Relaxed structures: Cmc21 Sr2Nb2O7(010) on Fd-3m Si(100)

2 cells of Sr2Nb2O7(010) on 3 of Si(100), with [100] along [011]; the film is strained by +0.8% and −3.0% in the plane and +1.2% along its normal. The learned potential PET-MAD placed the film on the substrate, for up to three pairs of terminations. DFT then relaxed up to 6 Å on each side of the interface, with the rest of the substrate held and the rest of the film rigid, and the same atoms of each slab alone.

The interface (6 H, 16 Nb, 56 O, 51 Si and 16 Sr atoms), relaxed in r2SCAN+rVV10:
145
Lattice="3.8403 0 0 0 11.5209 0 0 0 64" pbc="T T F"
H 1.923 1.66 7.093
H 1.923 5.5 7.093
H 1.923 9.34 7.093
H 1.915 3.691 8.243
H 1.915 7.531 8.243
H 1.915 11.371 8.243
Si 1.92 2.223 8.467
Si 1.92 6.063 8.467
Si 1.92 9.904 8.467
Si 3.839 1.896 9.758
Si 3.839 5.736 9.758
Si 3.839 9.576 9.758
Si 0 3.818 11.115
Si 0 7.658 11.115
Si 0 11.498 11.115
Si 1.92 0.002 12.471
Si 1.92 3.842 12.471
Si 1.92 7.683 12.471
Si 1.92 1.92 13.825
Si 1.92 5.76 13.825
Si 1.92 9.601 13.825
Si 0 1.92 15.183
Si 0 5.76 15.183
Si 0 9.601 15.183
Si 0 0 16.541
Si 0 3.84 16.541
Si 0 7.681 16.541
Si 1.92 0 17.899
Si 1.92 3.84 17.899
Si 1.92 7.681 17.899
Si 1.92 1.92 19.256
Si 1.92 5.76 19.256
Si 1.92 9.601 19.256
Si 0 1.92 20.614
Si 0 5.76 20.614
Si 0 9.601 20.614
Si 0 0 21.972
Si 0 3.84 21.972
Si 0 7.681 21.972
Si 1.92 0 23.33
Si 1.92 3.84 23.33
Si 1.92 7.681 23.33
Si 1.92 1.92 24.688
Si 1.92 5.76 24.688
Si 1.92 9.601 24.688
Si 0.004 1.907 25.998
Si 3.84 5.827 26.079
Si 3.834 9.535 26.086
Si 0.041 3.834 27.308
Si 3.838 11.515 27.344
Si 0.01 7.678 27.622
Si 1.975 3.728 28.648
Si 1.922 0.102 28.698
Si 1.935 7.68 29.12
Si 1.139 1.94 29.857
Si 1.947 5.51 30.102
Si 1.933 9.834 30.155
O 1.962 4.902 31.663
O 1.962 10.259 31.767
O 2.007 1.715 32.461
Sr 0.052 3.28 32.498
O 1.966 7.48 32.524
Sr 0.046 8.94 32.812
Nb 1.98 0.164 33.378
Nb 1.967 5.946 33.462
O 0.059 11.314 33.615
O 0.046 5.58 33.681
O 1.964 3.881 34.514
O 1.976 9.66 34.589
O 1.971 1.072 35.156
O 1.968 6.841 35.225
Nb 1.969 2.861 36.079
Nb 1.97 8.624 36.139
Sr 0.05 0.012 36.367
O 0.049 2.71 36.403
Sr 0.049 5.747 36.406
O 0.05 8.465 36.423
O 1.971 4.337 37.441
O 1.971 10.098 37.441
O 1.968 1.463 37.92
O 1.968 7.223 37.92
Sr 0.048 2.958 39.026
O 0.048 5.611 38.974
Sr 0.048 8.719 39.026
O 0.048 11.371 38.974
Nb 1.968 0.083 39.295
Nb 1.968 5.843 39.295
O 1.968 4.06 40.183
O 1.968 9.82 40.183
O 1.968 1.194 40.73
O 1.968 6.954 40.73
O 0.049 2.87 41.711
O 0.049 8.63 41.711
Nb 1.968 3.16 42.051
Nb 1.968 8.92 42.051
O 1.969 4.676 43.047
O 1.969 10.436 43.047
Sr 0.049 0.502 43.262
Sr 0.049 6.263 43.262
O 1.969 1.976 43.502
O 1.969 7.736 43.502
O 0.049 4.85 45.349
O 0.049 10.611 45.349
Sr 1.969 3.375 45.593
Sr 1.969 9.135 45.593
O 0.048 1.788 45.797
O 0.048 7.548 45.797
Nb 0.047 0.274 46.798
Nb 0.047 6.035 46.798
O 1.968 5.754 47.139
O 1.968 11.514 47.139
O 0.046 4.081 48.123
O 0.046 9.841 48.123
O 0.049 1.182 48.666
O 0.049 6.943 48.666
Nb 0.048 2.965 49.555
Nb 0.048 8.725 49.555
Sr 1.968 0.076 49.82
Sr 1.968 5.837 49.82
O 1.969 2.735 49.871
O 1.969 8.495 49.871
O 0.051 4.337 50.934
O 0.051 10.098 50.934
O 0.048 1.463 51.412
O 0.048 7.223 51.412
Sr 1.969 2.943 52.537
O 1.969 5.604 52.454
Sr 1.969 8.703 52.537
O 1.969 11.364 52.454
Nb 0.05 0.05 52.769
Nb 0.05 5.81 52.769
O 0.048 4.063 53.667
O 0.048 9.823 53.667
O 0.049 1.157 54.226
O 0.049 6.917 54.226
O 1.969 2.968 55.201
O 1.969 8.729 55.201
Nb 0.051 3.246 55.629
Nb 0.051 9.007 55.629
Sr 1.97 0.572 56.232
Sr 1.97 6.333 56.232
O 0.051 4.809 56.528
O 0.051 10.57 56.528
O 0.05 1.956 56.92
O 0.05 7.716 56.92

The strained slab of Cmc21 Sr2Nb2O7(010) alone (16 Nb, 56 O and 16 Sr atoms), relaxed in r2SCAN+rVV10:
88
Lattice="3.8403 0 0 0 11.5209 0 0 0 38.4" pbc="T T F"
O 1.963 4.758 6.707
O 1.963 10.518 6.707
O 1.963 1.845 7.104
O 1.963 7.605 7.104
Sr 0.043 3.369 7.385
Sr 0.043 9.13 7.387
Nb 1.963 0.281 8.002
Nb 1.963 6.041 8.002
O 0.043 0.016 8.435
O 0.043 5.776 8.435
O 1.962 3.994 9.41
O 1.962 9.754 9.41
O 1.963 1.134 9.958
O 1.963 6.894 9.958
Nb 1.962 2.87 10.861
Nb 1.962 8.63 10.861
Sr 0.042 0.004 11.089
Sr 0.042 5.764 11.089
O 0.042 2.664 11.174
O 0.042 8.425 11.174
O 1.963 4.283 12.216
O 1.963 10.043 12.216
O 1.96 1.408 12.694
O 1.96 7.169 12.694
O 0.041 5.556 13.749
O 0.041 11.317 13.749
Sr 0.041 2.904 13.801
Sr 0.041 8.664 13.801
Nb 1.96 0.028 14.069
Nb 1.96 5.789 14.069
O 1.96 4.005 14.957
O 1.96 9.766 14.957
O 1.961 1.139 15.505
O 1.961 6.9 15.505
O 0.041 2.816 16.485
O 0.041 8.576 16.485
Nb 1.961 3.105 16.825
Nb 1.961 8.865 16.825
O 1.961 4.621 17.822
O 1.961 10.382 17.822
Sr 0.041 0.447 18.036
Sr 0.041 6.208 18.036
O 1.962 1.921 18.276
O 1.962 7.682 18.276
O 0.042 4.796 20.123
O 0.042 10.556 20.123
Sr 1.961 3.32 20.367
Sr 1.961 9.081 20.367
O 0.041 1.733 20.571
O 0.041 7.494 20.571
Nb 0.04 0.22 21.573
Nb 0.04 5.98 21.573
O 1.961 5.699 21.913
O 1.961 11.459 21.913
O 0.039 4.026 22.897
O 0.039 9.787 22.897
O 0.042 1.128 23.44
O 0.042 6.888 23.44
Nb 0.04 2.91 24.329
Nb 0.04 8.67 24.329
Sr 1.961 0.022 24.594
O 1.961 2.68 24.645
Sr 1.961 5.782 24.594
O 1.961 8.441 24.645
O 0.043 4.283 25.708
O 0.043 10.043 25.708
O 0.04 1.408 26.186
O 0.04 7.169 26.186
O 1.962 5.549 27.228
O 1.962 11.309 27.228
Sr 1.961 2.888 27.311
Sr 1.961 8.649 27.311
Nb 0.043 5.755 27.544
Nb 0.043 11.516 27.544
O 0.04 4.008 28.442
O 0.04 9.768 28.442
O 0.041 1.102 29
O 0.041 6.863 29
O 1.962 2.913 29.975
O 1.962 8.674 29.975
Nb 0.043 3.192 30.403
Nb 0.043 8.952 30.403
Sr 1.963 0.518 31.006
Sr 1.963 6.278 31.006
O 0.044 4.755 31.303
O 0.044 10.515 31.303
O 0.043 1.901 31.695
O 0.043 7.662 31.695
